Relaxed structures from a DFT study of N on Se's site in free-standing monolayer 1T-PtSe2

They can include metastable forms and reference structures, such as a clean host or a free molecule. Learned potentials proposed many of the starting structures, and made any amorphous part.

A slab (NPt25Se49, charge +2, net moment 1 μB), relaxed in r2SCAN+rVV10:
75
Lattice="18.4222 0 0 -9.2111 15.9541 0 0 0 19" pbc="T T F"
Se 16.519 0.972 7.939
Se 7.378 10.602 7.946
Se 0.012 4.248 7.963
Se 7.381 4.208 8.031
Se 14.744 4.267 7.967
Se 5.529 7.41 7.97
Se 9.237 7.415 7.988
Se -1.842 7.472 7.986
Se 1.845 7.453 7.98
Se 12.91 7.459 8.012
Se 3.673 10.649 8
Se -0.007 10.663 8.035
Se 11.065 10.677 8.036
Se 5.482 13.854 8.032
Se 5.485 1.042 8.078
Se 9.24 1.041 8.073
Se 12.973 1.046 8.119
Se 1.736 1.072 8.138
Se 3.663 4.23 8.06
Se 11.097 4.228 8.066
Se -3.691 10.67 8.052
Se -1.854 13.84 8.081
Se 1.84 13.842 8.075
Se -5.551 13.859 8.097
Se 9.236 13.904 8.079
Pt -1.829 3.177 9.23
Pt 1.841 3.23 9.324
Pt 12.925 3.209 9.317
Pt -3.667 6.387 9.316
Pt 0 6.389 9.295
Pt 3.688 6.373 9.312
Pt 7.379 6.364 9.311
Pt 11.07 6.368 9.332
Pt 5.526 9.55 9.291
Pt -1.845 9.585 9.348
Pt 1.84 9.573 9.33
Pt 9.219 9.555 9.31
Pt 7.365 12.716 9.292
Pt 3.631 0.016 9.426
Pt 7.363 0.009 9.395
Pt 5.513 3.196 9.361
Pt 9.243 3.191 9.364
Pt -5.526 9.584 9.359
Pt -3.699 12.781 9.4
Pt -0.004 12.771 9.388
Pt 3.684 12.752 9.368
Pt 11.031 12.784 9.402
Pt 1.874 15.951 9.412
Pt 18.286 0.024 9.467
Pt 5.581 15.902 9.458
N -0.926 1.751 10.471
Se -1.817 5.274 10.597
Se 0.002 8.494 10.645
Se 3.694 8.49 10.626
Se 7.369 8.489 10.616
Se 5.547 11.649 10.629
Se 11.133 2.147 10.708
Se 3.621 2.17 10.711
Se 7.374 2.161 10.685
Se 1.815 5.326 10.651
Se 5.535 5.338 10.668
Se 9.218 5.331 10.675
Se 12.945 5.304 10.665
Se -3.68 8.498 10.664
Se 11.047 8.489 10.651
Se -5.55 11.7 10.709
Se -1.848 11.696 10.703
Se 1.85 11.679 10.687
Se 9.174 11.658 10.651
Se 7.357 14.713 10.733
Se -3.704 14.916 10.725
Se 0.003 14.904 10.719
Se -7.448 14.93 10.759
Se 3.704 14.863 10.756
Se 15.724 1.758 11.061

A slab (NPt25Se49, charge +2, net moment 1 μB), relaxed in r2SCAN+rVV10:
75
Lattice="18.4222 0 0 -9.2111 15.9541 0 0 0 19" pbc="T T F"
Se 1.922 1.018 8.025
Se 16.502 1.024 8.036
Se -0.004 4.341 8.038
Se 5.559 1.064 8.227
Se 12.869 1.068 8.241
Se 3.647 4.232 8.243
Se -1.858 7.464 8.241
Se 1.848 7.465 8.233
Se -5.509 13.801 8.225
Se 5.51 13.811 8.231
Se 9.211 13.873 8.241
Se 9.214 1.075 8.295
Se 14.771 4.234 8.257
Se 7.359 4.26 8.314
Se 11.059 4.26 8.321
Se 5.51 7.442 8.31
Se 12.897 7.439 8.319
Se 9.201 7.455 8.345
Se -3.689 10.63 8.292
Se -0.006 10.642 8.287
Se 3.679 10.639 8.285
Se 11.047 10.646 8.311
Se 7.364 10.654 8.309
Se -1.835 13.825 8.284
Se 1.833 13.83 8.287
Pt 0.004 0.15 9.405
Pt -1.717 3.117 9.42
Pt 1.716 3.111 9.406
Pt 14.738 0 9.509
Pt 0 6.378 9.511
Pt -5.517 15.948 9.493
Pt 7.372 0.003 9.601
Pt 11.058 0.004 9.609
Pt 5.491 3.179 9.579
Pt 9.21 3.194 9.638
Pt 12.931 3.182 9.592
Pt 3.652 6.348 9.583
Pt -3.658 6.353 9.592
Pt -5.527 9.574 9.635
Pt -1.843 9.564 9.608
Pt 1.844 9.564 9.602
Pt 5.52 9.577 9.629
Pt -7.377 12.803 9.577
Pt -3.685 12.759 9.598
Pt 0.002 12.761 9.622
Pt 3.691 12.764 9.601
Pt 7.381 12.81 9.581
Pt 7.349 6.382 9.654
Pt 11.056 6.383 9.655
Pt 9.204 9.595 9.654
N 0.001 2.127 9.934
Se 3.565 2.111 10.814
Se 14.861 2.117 10.829
Se -1.772 5.213 10.831
Se 1.773 5.203 10.824
Se -7.417 15.003 10.813
Se 7.433 15.008 10.823
Se 7.335 2.13 10.927
Se 11.088 2.132 10.933
Se 5.483 5.288 10.936
Se 12.933 5.296 10.939
Se -3.672 8.474 10.932
Se 0.005 8.457 10.911
Se 3.674 8.468 10.928
Se -5.547 11.728 10.926
Se -1.846 11.69 10.945
Se 1.858 11.689 10.944
Se 5.556 11.73 10.928
Se 9.215 11.757 10.936
Se -3.717 14.908 10.898
Se 0.005 14.895 10.946
Se 3.73 14.909 10.91
Se 9.206 5.317 10.975
Se 7.361 8.516 10.974
Se 11.053 8.517 10.975

A slab (NPt25Se49, charge +2, net moment 3 μB), relaxed in r2SCAN+rVV10:
75
Lattice="18.4222 0 0 -9.2111 15.9541 0 0 0 19" pbc="T T F"
Se 3.828 4.299 7.924
Se 16.494 0.962 7.967
Se 0.002 4.222 7.997
Se 7.422 4.216 8.04
Se 14.731 4.278 7.973
Se 1.858 7.431 7.993
Se 5.572 7.427 7.983
Se 9.252 7.434 8.014
Se -1.841 7.47 8.005
Se 12.91 7.472 8.034
Se 3.677 10.628 8.027
Se 7.381 10.606 7.988
Se 5.468 1.043 8.093
Se 9.234 1.041 8.095
Se 12.96 1.04 8.136
Se 11.088 4.236 8.08
Se -0.004 10.647 8.052
Se -3.691 10.673 8.072
Se 11.064 10.694 8.073
Se -1.864 13.839 8.092
Se 1.834 13.829 8.087
Se 5.473 13.833 8.066
Se -5.569 13.864 8.126
Se 9.22 13.905 8.128
Se 1.69 1.081 8.189
Pt 16.559 3.176 9.249
Pt 12.922 3.208 9.331
Pt 1.881 3.265 9.291
Pt -3.669 6.392 9.332
Pt 0.009 6.377 9.311
Pt 3.721 6.374 9.314
Pt 7.405 6.368 9.332
Pt 5.531 9.54 9.327
Pt 9.223 9.564 9.347
Pt 7.351 12.711 9.343
Pt 3.606 0.037 9.45
Pt 7.348 0.013 9.412
Pt 5.537 3.204 9.368
Pt 9.26 3.185 9.4
Pt 11.078 6.374 9.355
Pt -5.526 9.596 9.385
Pt -1.844 9.582 9.37
Pt 1.841 9.552 9.356
Pt 3.67 12.734 9.395
Pt -3.71 12.792 9.42
Pt -0.013 12.766 9.4
Pt 11.021 12.798 9.448
Pt 1.866 15.941 9.43
Pt 18.258 0.024 9.508
Pt 5.558 15.889 9.482
N -0.986 1.75 10.488
Se -1.819 5.273 10.608
Se 1.862 5.34 10.643
Se 11.151 2.132 10.737
Se 3.648 2.224 10.695
Se 7.388 2.156 10.718
Se 5.558 5.346 10.671
Se 9.237 5.329 10.702
Se 12.949 5.302 10.682
Se -3.681 8.502 10.688
Se -0.001 8.486 10.669
Se 3.692 8.49 10.665
Se 7.376 8.488 10.653
Se 11.055 8.495 10.682
Se 5.526 11.642 10.675
Se -5.552 11.712 10.744
Se -1.858 11.702 10.722
Se 1.831 11.671 10.709
Se 9.168 11.664 10.701
Se -3.72 14.933 10.746
Se -0.008 14.9 10.733
Se 7.324 14.712 10.783
Se 3.685 14.847 10.779
Se -7.462 14.954 10.797
Se 15.654 1.752 11.076

A slab (NPt25Se49, net moment 1 μB), relaxed in r2SCAN+rVV10:
75
Lattice="18.4222 0 0 -9.2111 15.9541 0 0 0 19" pbc="T T F"
Se 1.889 1.037 8.053
Se 16.533 1.038 8.053
Se -0.001 4.308 8.054
Se 5.545 1.073 8.225
Se 12.877 1.073 8.225
Se 3.669 4.246 8.249
Se -1.859 7.457 8.225
Se 1.859 7.457 8.225
Se -5.526 13.806 8.226
Se 5.525 13.807 8.225
Se 9.212 13.845 8.25
Se 9.211 1.071 8.269
Se 14.754 4.246 8.251
Se 7.362 4.254 8.299
Se 11.06 4.254 8.298
Se 5.523 7.44 8.299
Se 9.211 7.446 8.319
Se 12.9 7.44 8.299
Se -3.692 10.633 8.271
Se 0 10.636 8.254
Se 3.691 10.633 8.27
Se 7.372 10.643 8.299
Se 11.051 10.642 8.3
Se -1.843 13.827 8.254
Se 1.842 13.827 8.254
Pt 0 0.12 9.412
Pt -1.74 3.132 9.414
Pt 1.74 3.132 9.413
Pt 3.676 0.005 9.494
Pt 14.746 0.005 9.494
Pt 0 6.372 9.494
Pt 7.364 0.003 9.576
Pt 11.058 0.003 9.576
Pt 5.493 3.182 9.58
Pt 9.211 3.188 9.61
Pt 12.928 3.183 9.58
Pt -3.661 6.358 9.581
Pt 3.661 6.358 9.581
Pt 7.361 6.377 9.628
Pt 11.062 6.377 9.628
Pt -5.525 9.574 9.612
Pt -1.842 9.567 9.576
Pt 1.842 9.567 9.576
Pt 5.525 9.574 9.612
Pt 9.211 9.582 9.629
Pt -7.378 12.796 9.582
Pt -3.689 12.767 9.577
Pt 0 12.764 9.578
Pt 3.689 12.767 9.576
Pt 7.378 12.797 9.581
N 0 2.128 10.042
Se 3.57 2.116 10.816
Se 14.852 2.116 10.816
Se -1.775 5.225 10.816
Se 1.775 5.224 10.815
Se -7.417 14.996 10.815
Se 7.417 14.996 10.814
Se 7.344 2.122 10.911
Se 11.078 2.121 10.911
Se 5.493 5.299 10.922
Se 9.211 5.31 10.946
Se 12.929 5.299 10.923
Se -3.667 8.491 10.912
Se 0 8.471 10.878
Se 3.667 8.491 10.912
Se 7.362 8.513 10.947
Se 11.06 8.513 10.947
Se -5.534 11.724 10.913
Se -1.843 11.7 10.904
Se 1.843 11.7 10.903
Se 5.534 11.725 10.912
Se 9.211 11.739 10.923
Se -3.718 14.91 10.877
Se 0 14.892 10.903
Se 3.717 14.91 10.877

A slab (NPt25Se49, charge +1), relaxed in r2SCAN+rVV10:
75
Lattice="18.4222 0 0 -9.2111 15.9541 0 0 0 19" pbc="T T F"
Se 1.915 1.021 8.055
Se 16.508 1.021 8.055
Se 0 4.338 8.053
Se 5.547 1.062 8.243
Se 12.875 1.062 8.243
Se -1.851 7.465 8.242
Se 1.851 7.465 8.242
Se -5.514 13.811 8.243
Se 5.514 13.811 8.243
Se 9.211 1.062 8.293
Se 3.644 4.231 8.258
Se 7.357 4.247 8.304
Se 11.065 4.247 8.304
Se 14.777 4.231 8.257
Se 5.514 7.44 8.303
Se 9.211 7.446 8.317
Se 12.908 7.44 8.303
Se -3.682 10.638 8.292
Se 0 10.642 8.289
Se 3.682 10.638 8.292
Se 7.367 10.651 8.302
Se 11.054 10.651 8.302
Se -1.838 13.825 8.289
Se 1.837 13.825 8.289
Se 9.211 13.875 8.257
Pt 0 0.148 9.433
Pt -1.716 3.118 9.43
Pt 1.715 3.117 9.43
Pt 3.685 0 9.519
Pt 14.737 0 9.52
Pt 0 6.382 9.518
Pt 7.365 0.003 9.605
Pt 11.057 0.003 9.605
Pt 5.489 3.181 9.586
Pt 9.211 3.187 9.621
Pt 12.933 3.181 9.586
Pt -3.657 6.355 9.585
Pt 3.656 6.355 9.585
Pt 7.359 6.377 9.627
Pt 11.063 6.377 9.627
Pt -5.523 9.575 9.62
Pt -1.843 9.568 9.604
Pt 1.842 9.568 9.604
Pt 5.522 9.575 9.62
Pt 9.211 9.584 9.626
Pt -7.379 12.802 9.585
Pt -3.688 12.766 9.604
Pt 0 12.764 9.618
Pt 3.688 12.766 9.604
Pt 7.378 12.802 9.585
N 0 2.128 9.964
Se 3.565 2.12 10.835
Se 14.856 2.12 10.835
Se -1.777 5.22 10.834
Se 1.776 5.219 10.834
Se -7.422 14.997 10.836
Se 7.422 14.997 10.836
Se 7.337 2.134 10.922
Se 11.085 2.134 10.922
Se 5.492 5.299 10.925
Se 9.211 5.316 10.947
Se 12.93 5.299 10.925
Se -3.675 8.479 10.921
Se 0 8.467 10.907
Se 3.674 8.479 10.921
Se 7.366 8.511 10.946
Se 11.055 8.511 10.946
Se -5.548 11.724 10.921
Se -1.849 11.696 10.938
Se 1.849 11.696 10.938
Se 5.548 11.724 10.921
Se 9.211 11.74 10.924
Se -3.72 14.912 10.909
Se 0 14.899 10.939
Se 3.72 14.912 10.909

A slab (NPt25Se49, charge +1, net moment 2 μB), relaxed in r2SCAN+rVV10:
75
Lattice="18.4222 0 0 -9.2111 15.9541 0 0 0 19" pbc="T T F"
Se 1.892 1.038 8.043
Se 16.532 1.04 8.045
Se -0.001 4.306 8.046
Se 5.546 1.076 8.217
Se 12.877 1.077 8.217
Se 3.67 4.247 8.243
Se 14.753 4.246 8.246
Se -1.861 7.456 8.216
Se 1.859 7.457 8.214
Se -0.002 10.636 8.243
Se -5.526 13.806 8.217
Se -1.843 13.829 8.244
Se 1.841 13.83 8.244
Se 5.524 13.808 8.216
Se 9.211 13.847 8.246
Se 9.211 1.079 8.263
Se 7.361 4.263 8.299
Se 11.059 4.262 8.298
Se 5.522 7.444 8.298
Se 12.897 7.441 8.298
Se 9.209 7.455 8.324
Se -3.693 10.631 8.262
Se 3.69 10.634 8.26
Se 7.372 10.649 8.3
Se 11.047 10.647 8.301
Pt 0.002 0.121 9.407
Pt -1.741 3.132 9.412
Pt 1.743 3.13 9.408
Pt 3.678 0.003 9.487
Pt 14.748 0.005 9.487
Pt 0.002 6.367 9.486
Pt 7.366 0.001 9.57
Pt 11.059 0.002 9.57
Pt 5.495 3.181 9.579
Pt 9.212 3.191 9.612
Pt 12.928 3.181 9.579
Pt -3.659 6.356 9.578
Pt 3.66 6.356 9.577
Pt 7.359 6.381 9.636
Pt 11.061 6.38 9.635
Pt -5.524 9.573 9.611
Pt -1.841 9.563 9.569
Pt 1.842 9.564 9.568
Pt 5.524 9.575 9.61
Pt 9.21 9.589 9.64
Pt -7.377 12.799 9.583
Pt -3.688 12.763 9.569
Pt 0.001 12.76 9.57
Pt 3.69 12.765 9.569
Pt 7.378 12.801 9.582
N 0.004 2.124 10.034
Se 3.572 2.111 10.814
Se 14.854 2.111 10.815
Se -1.77 5.22 10.815
Se 1.775 5.217 10.813
Se -7.416 14.997 10.815
Se 7.422 15 10.816
Se 7.346 2.117 10.91
Se 11.081 2.117 10.911
Se 5.492 5.294 10.926
Se 12.932 5.294 10.926
Se -3.664 8.485 10.912
Se 0.003 8.462 10.874
Se 3.667 8.485 10.911
Se -5.531 11.721 10.913
Se -1.84 11.692 10.899
Se 1.846 11.693 10.899
Se 5.535 11.724 10.914
Se 9.212 11.744 10.933
Se -3.715 14.904 10.873
Se 0.003 14.886 10.899
Se 3.722 14.905 10.874
Se 9.212 5.309 10.953
Se 7.36 8.514 10.957
Se 11.062 8.513 10.956

A slab (NPt25Se49, charge +1), relaxed in HSE06:
75
Lattice="18.4601 0 0 -9.23 15.9869 0 0 0 19" pbc="T T F"
Se 1.919 1.022 8.079
Se 16.543 1.023 8.079
Se 0 4.347 8.076
Se 5.559 1.062 8.269
Se 9.23 1.061 8.319
Se 12.902 1.062 8.268
Se 3.648 4.238 8.281
Se 14.813 4.238 8.283
Se 7.372 4.254 8.325
Se 11.088 4.254 8.325
Se -1.854 7.481 8.267
Se 1.854 7.481 8.268
Se 5.524 7.455 8.326
Se 9.23 7.461 8.336
Se 12.935 7.455 8.325
Se -3.689 10.66 8.319
Se 0 10.665 8.318
Se 3.689 10.66 8.319
Se 7.382 10.673 8.326
Se 11.077 10.673 8.325
Se -5.524 13.838 8.269
Se 5.525 13.839 8.269
Se -1.84 13.852 8.318
Se 1.841 13.852 8.318
Se 9.23 13.907 8.282
Pt 0.001 0.146 9.429
Pt -1.722 3.126 9.425
Pt 1.72 3.125 9.424
Pt 3.692 -0.001 9.523
Pt 14.768 0 9.523
Pt 0 6.395 9.521
Pt 7.38 0.002 9.61
Pt 11.08 0.002 9.61
Pt 5.501 3.188 9.586
Pt 9.23 3.194 9.621
Pt 12.958 3.188 9.587
Pt -3.666 6.368 9.587
Pt 3.666 6.368 9.586
Pt 7.375 6.39 9.625
Pt 11.085 6.39 9.625
Pt -5.536 9.594 9.621
Pt -1.846 9.588 9.61
Pt 1.846 9.588 9.61
Pt 5.535 9.594 9.621
Pt 9.23 9.602 9.625
Pt -7.394 12.825 9.587
Pt -3.695 12.792 9.611
Pt 0 12.79 9.627
Pt 3.696 12.792 9.611
Pt 7.394 12.826 9.587
N 0 2.132 9.939
Se 3.573 2.129 10.811
Se 14.887 2.129 10.812
Se -1.784 5.228 10.811
Se 1.783 5.227 10.81
Se -7.44 15.025 10.813
Se 7.441 15.025 10.814
Se 7.353 2.14 10.902
Se 11.106 2.14 10.902
Se 5.506 5.31 10.902
Se 9.23 5.328 10.923
Se 12.954 5.311 10.903
Se -3.684 8.496 10.902
Se 0 8.483 10.891
Se 3.684 8.496 10.902
Se 7.383 8.527 10.924
Se 11.077 8.527 10.923
Se -5.56 11.746 10.903
Se -1.854 11.719 10.924
Se 1.854 11.719 10.924
Se 5.561 11.746 10.903
Se 9.23 11.761 10.903
Se -3.729 14.943 10.893
Se 0 14.931 10.923
Se 3.73 14.943 10.892

A slab (NPt25Se49, charge -1), relaxed in r2SCAN+rVV10:
75
Lattice="18.4222 0 0 -9.2111 15.9541 0 0 0 19" pbc="T T F"
Se 1.866 1.05 8.033
Se 16.556 1.05 8.033
Se 0 4.281 8.034
Se 5.547 1.084 8.205
Se 12.875 1.084 8.204
Se 3.703 4.265 8.223
Se 14.719 4.265 8.222
Se -1.87 7.453 8.204
Se 1.87 7.453 8.204
Se 0 10.632 8.223
Se -5.534 13.799 8.205
Se -1.846 13.829 8.223
Se 1.846 13.829 8.223
Se 5.534 13.8 8.204
Se 9.211 13.807 8.223
Se 9.211 1.085 8.258
Se 7.37 4.262 8.312
Se 11.052 4.262 8.311
Se 5.533 7.443 8.311
Se 9.211 7.446 8.347
Se 12.889 7.443 8.311
Se -3.702 10.626 8.259
Se 3.702 10.626 8.259
Se 7.374 10.632 8.311
Se 11.048 10.633 8.311
Pt 0 0.151 9.381
Pt -1.713 3.116 9.382
Pt 1.713 3.116 9.381
Pt 3.669 0.009 9.46
Pt 14.753 0.01 9.46
Pt 0 6.363 9.46
Pt 0 12.764 9.545
Pt 7.361 0.003 9.553
Pt 11.061 0.004 9.553
Pt 5.49 3.181 9.576
Pt 9.211 3.188 9.62
Pt 12.932 3.181 9.575
Pt -3.658 6.355 9.575
Pt 3.657 6.355 9.576
Pt 7.359 6.376 9.649
Pt 11.063 6.376 9.649
Pt -5.524 9.575 9.62
Pt -1.841 9.564 9.553
Pt 1.841 9.565 9.553
Pt 5.524 9.575 9.62
Pt 9.211 9.585 9.649
Pt -7.379 12.801 9.576
Pt -3.691 12.769 9.553
Pt 3.691 12.769 9.553
Pt 7.378 12.801 9.576
N 0 2.127 10.22
Se 3.554 2.109 10.786
Se 14.868 2.11 10.785
Se -1.762 5.214 10.785
Se 1.762 5.214 10.785
Se 0 8.467 10.847
Se -3.721 14.912 10.847
Se 3.721 14.912 10.847
Se -7.419 15.013 10.785
Se 7.419 15.013 10.784
Se 7.341 2.106 10.911
Se 11.081 2.106 10.911
Se 5.48 5.291 10.925
Se 12.942 5.291 10.924
Se -3.652 8.496 10.911
Se 3.652 8.496 10.911
Se -5.522 11.735 10.911
Se -1.838 11.702 10.875
Se 1.838 11.703 10.875
Se 5.522 11.735 10.911
Se 9.211 11.755 10.925
Se 0 14.886 10.875
Se 9.211 5.303 10.967
Se 7.356 8.517 10.967
Se 11.066 8.517 10.967

A slab (NPt25Se49, charge -2, net moment 1 μB), relaxed in r2SCAN+rVV10:
75
Lattice="18.4222 0 0 -9.2111 15.9541 0 0 0 19" pbc="T T F"
Se 1.862 1.052 8.025
Se 16.558 1.052 8.024
Se -0.001 4.28 8.024
Se 5.543 1.088 8.191
Se 9.209 1.066 8.228
Se 12.877 1.088 8.19
Se 3.702 4.265 8.217
Se 14.719 4.266 8.217
Se -1.873 7.449 8.19
Se 1.871 7.449 8.19
Se -3.687 10.637 8.228
Se 0 10.637 8.204
Se 3.684 10.637 8.228
Se -5.54 13.8 8.192
Se -1.843 13.827 8.203
Se 1.841 13.827 8.204
Se 5.539 13.801 8.19
Se 9.211 13.806 8.218
Se 7.369 4.263 8.314
Se 11.052 4.263 8.313
Se 5.533 7.443 8.312
Se 12.888 7.444 8.313
Se 7.375 10.633 8.313
Se 11.046 10.632 8.315
Se 9.21 7.447 8.352
Pt 3.668 0.01 9.449
Pt 14.752 0.01 9.448
Pt -0.001 0.151 9.375
Pt -1.712 3.117 9.375
Pt 1.711 3.117 9.375
Pt -0.001 6.365 9.448
Pt 7.363 0.011 9.537
Pt 11.058 0.012 9.537
Pt -1.85 9.563 9.537
Pt 1.848 9.563 9.536
Pt -3.697 12.764 9.537
Pt -0.001 12.764 9.528
Pt 3.696 12.764 9.536
Pt 5.489 3.181 9.571
Pt 9.211 3.178 9.616
Pt 12.932 3.181 9.57
Pt -3.658 6.356 9.57
Pt 3.656 6.356 9.57
Pt 7.357 6.377 9.65
Pt 11.063 6.376 9.649
Pt -5.516 9.58 9.617
Pt 5.516 9.579 9.616
Pt -7.379 12.801 9.572
Pt 7.378 12.801 9.571
Pt 9.209 9.586 9.65
N -0.001 2.13 10.22
Se 3.55 2.107 10.779
Se 14.87 2.107 10.778
Se -1.758 5.214 10.778
Se 1.756 5.214 10.778
Se -0.001 8.469 10.829
Se -3.72 14.912 10.83
Se 3.719 14.911 10.829
Se -7.418 15.018 10.779
Se 7.416 15.018 10.779
Se 7.337 2.107 10.908
Se 11.084 2.108 10.909
Se 5.478 5.291 10.926
Se 12.942 5.291 10.925
Se -3.652 8.492 10.909
Se 3.65 8.493 10.907
Se -5.525 11.738 10.909
Se -1.842 11.701 10.853
Se 1.84 11.701 10.851
Se 5.523 11.738 10.907
Se 9.21 11.756 10.927
Se -0.001 14.89 10.852
Se 9.21 5.326 10.973
Se 7.375 8.506 10.976
Se 11.047 8.506 10.974

A slab (NPt25Se49, charge -2, net moment 1 μB), relaxed in r2SCAN+rVV10:
75
Lattice="18.4222 0 0 -9.2111 15.9541 0 0 0 19" pbc="T T F"
Se 1.864 1.052 8.021
Se 16.558 1.051 8.021
Se 0.001 4.279 8.021
Se 5.545 1.089 8.188
Se 9.214 1.066 8.228
Se 12.88 1.089 8.188
Se 3.704 4.267 8.218
Se 14.719 4.265 8.214
Se -1.871 7.447 8.186
Se 1.874 7.448 8.19
Se -3.681 10.635 8.225
Se -0.003 10.637 8.203
Se 3.691 10.634 8.234
Se -5.539 13.799 8.186
Se -1.84 13.824 8.206
Se 1.842 13.828 8.203
Se 5.541 13.799 8.19
Se 9.209 13.805 8.217
Se 7.37 4.261 8.316
Se 11.053 4.265 8.312
Se 5.534 7.443 8.319
Se 12.888 7.44 8.31
Se 7.376 10.631 8.317
Se 11.047 10.633 8.312
Se 9.212 7.445 8.355
Pt 3.669 0.009 9.444
Pt 14.754 0.009 9.446
Pt 0 0.151 9.372
Pt -1.711 3.116 9.371
Pt 1.712 3.116 9.373
Pt 0.001 6.364 9.446
Pt 7.365 0.014 9.536
Pt 11.06 0.009 9.536
Pt -1.847 9.562 9.535
Pt 1.85 9.562 9.538
Pt -3.698 12.761 9.535
Pt 0.002 12.763 9.528
Pt 3.696 12.764 9.538
Pt 5.489 3.18 9.571
Pt 9.211 3.179 9.616
Pt 12.932 3.181 9.568
Pt -3.657 6.355 9.567
Pt 3.656 6.355 9.573
Pt -5.518 9.578 9.614
Pt 5.513 9.58 9.619
Pt -7.378 12.801 9.569
Pt 7.378 12.8 9.572
Pt 7.359 6.373 9.653
Pt 11.065 6.376 9.651
Pt 9.215 9.586 9.652
N 0 2.13 10.216
Se 3.549 2.105 10.776
Se 14.871 2.107 10.775
Se -1.758 5.213 10.774
Se 1.755 5.213 10.778
Se -0.002 8.467 10.829
Se -3.721 14.911 10.825
Se 3.721 14.913 10.83
Se -7.417 15.018 10.775
Se 7.417 15.019 10.777
Se 7.337 2.109 10.91
Se 11.085 2.104 10.904
Se 5.477 5.291 10.929
Se 12.946 5.29 10.923
Se -3.649 8.494 10.902
Se 3.652 8.49 10.914
Se -5.525 11.738 10.905
Se -1.841 11.701 10.85
Se 1.841 11.701 10.854
Se 5.524 11.739 10.912
Se 9.21 11.757 10.927
Se 0 14.889 10.852
Se 9.213 5.324 10.977
Se 7.37 8.509 10.972
Se 11.046 8.503 10.979

A slab (NPt25Se49, charge +1, net moment 2 μB), relaxed in HSE06:
75
Lattice="18.4601 0 0 -9.23 15.9869 0 0 0 19" pbc="T T F"
Se 1.896 1.038 8.06
Se 16.565 1.04 8.06
Se -0.001 4.311 8.059
Se 5.558 1.081 8.242
Se 12.901 1.082 8.241
Se -1.867 7.472 8.236
Se 1.864 7.472 8.234
Se -5.537 13.835 8.239
Se 5.536 13.836 8.237
Se 9.229 1.084 8.29
Se 3.674 4.255 8.269
Se 7.376 4.275 8.327
Se 11.08 4.275 8.326
Se 14.785 4.255 8.271
Se 5.533 7.46 8.326
Se 12.922 7.46 8.326
Se -3.702 10.656 8.287
Se -0.001 10.659 8.264
Se 3.699 10.657 8.284
Se 7.386 10.669 8.325
Se 11.069 10.668 8.326
Se -1.846 13.86 8.269
Se 1.845 13.861 8.267
Se 9.23 13.875 8.267
Se 9.227 7.471 8.353
Pt 0.001 0.116 9.397
Pt -1.745 3.135 9.403
Pt 1.746 3.134 9.401
Pt 3.684 0.004 9.486
Pt 14.778 0.005 9.485
Pt 0 6.377 9.478
Pt 7.38 0.003 9.574
Pt 11.081 0.003 9.573
Pt 5.505 3.19 9.583
Pt 9.229 3.199 9.618
Pt 12.954 3.19 9.582
Pt -3.667 6.37 9.58
Pt 3.666 6.369 9.58
Pt 7.373 6.395 9.642
Pt 11.083 6.395 9.642
Pt -5.536 9.595 9.616
Pt -1.845 9.583 9.568
Pt 1.845 9.582 9.567
Pt 5.534 9.596 9.615
Pt 9.228 9.609 9.643
Pt -7.393 12.825 9.583
Pt -3.696 12.792 9.573
Pt 0.001 12.787 9.571
Pt 3.697 12.793 9.57
Pt 7.393 12.826 9.581
N 0.003 2.122 10.003
Se 3.577 2.115 10.789
Se 14.885 2.115 10.789
Se -1.773 5.226 10.786
Se 1.775 5.224 10.786
Se 0.002 8.474 10.848
Se -7.433 15.026 10.789
Se 7.436 15.028 10.788
Se 7.36 2.122 10.893
Se 11.102 2.122 10.892
Se 5.5 5.306 10.909
Se 9.229 5.322 10.938
Se 12.959 5.307 10.908
Se -3.67 8.503 10.891
Se 3.672 8.503 10.891
Se 7.374 8.534 10.941
Se 11.084 8.533 10.94
Se -5.543 11.748 10.894
Se -1.844 11.714 10.878
Se 1.849 11.714 10.878
Se 5.545 11.749 10.893
Se 9.23 11.769 10.912
Se -3.725 14.936 10.853
Se 0.003 14.915 10.879
Se 3.729 14.937 10.852

A slab (NPt25Se49, net moment 1 μB), relaxed in HSE06:
75
Lattice="18.4601 0 0 -9.23 15.9869 0 0 0 19" pbc="T T F"
Se 1.894 1.038 8.064
Se 16.566 1.038 8.064
Se 0 4.319 8.064
Se 5.56 1.076 8.245
Se 12.9 1.076 8.245
Se -1.866 7.475 8.245
Se 1.866 7.475 8.245
Se -5.536 13.831 8.246
Se 5.536 13.831 8.246
Se 9.23 1.076 8.296
Se 3.677 4.255 8.27
Se 7.379 4.265 8.329
Se 11.08 4.265 8.329
Se 14.783 4.255 8.27
Se 5.537 7.456 8.329
Se 12.922 7.456 8.329
Se -3.701 10.653 8.296
Se 0 10.659 8.279
Se 3.701 10.653 8.296
Se 7.388 10.661 8.329
Se 11.072 10.661 8.329
Se -1.845 13.855 8.279
Se 1.845 13.855 8.279
Se 9.23 13.873 8.27
Se 9.23 7.461 8.354
Pt 0 0.118 9.399
Pt -1.744 3.139 9.399
Pt 1.744 3.139 9.399
Pt 3.683 0.005 9.487
Pt 14.777 0.005 9.487
Pt 0 6.384 9.487
Pt 7.379 0.003 9.578
Pt 11.081 0.003 9.578
Pt 5.505 3.189 9.582
Pt 9.23 3.195 9.619
Pt 12.955 3.189 9.582
Pt -3.668 6.371 9.582
Pt 3.668 6.371 9.582
Pt 7.376 6.39 9.639
Pt 11.084 6.39 9.639
Pt -5.536 9.593 9.619
Pt -1.846 9.587 9.578
Pt 1.846 9.587 9.578
Pt 5.536 9.593 9.619
Pt 9.23 9.602 9.64
Pt -7.393 12.822 9.582
Pt -3.697 12.793 9.578
Pt 0 12.79 9.583
Pt 3.697 12.793 9.578
Pt 7.393 12.822 9.582
N 0 2.132 10.005
Se 3.574 2.121 10.785
Se 14.886 2.12 10.785
Se -1.777 5.233 10.785
Se 1.777 5.233 10.785
Se -7.433 15.029 10.785
Se 7.433 15.029 10.785
Se 7.357 2.125 10.893
Se 11.103 2.125 10.893
Se 5.501 5.308 10.905
Se 9.23 5.32 10.936
Se 12.959 5.308 10.905
Se -3.673 8.507 10.893
Se 0 8.485 10.854
Se 3.673 8.507 10.894
Se 7.376 8.531 10.936
Se 11.084 8.531 10.936
Se -1.847 11.723 10.885
Se 1.847 11.723 10.885
Se -5.545 11.75 10.894
Se 5.545 11.75 10.894
Se 9.23 11.766 10.906
Se -3.728 14.942 10.854
Se 0 14.923 10.885
Se 3.728 14.942 10.854
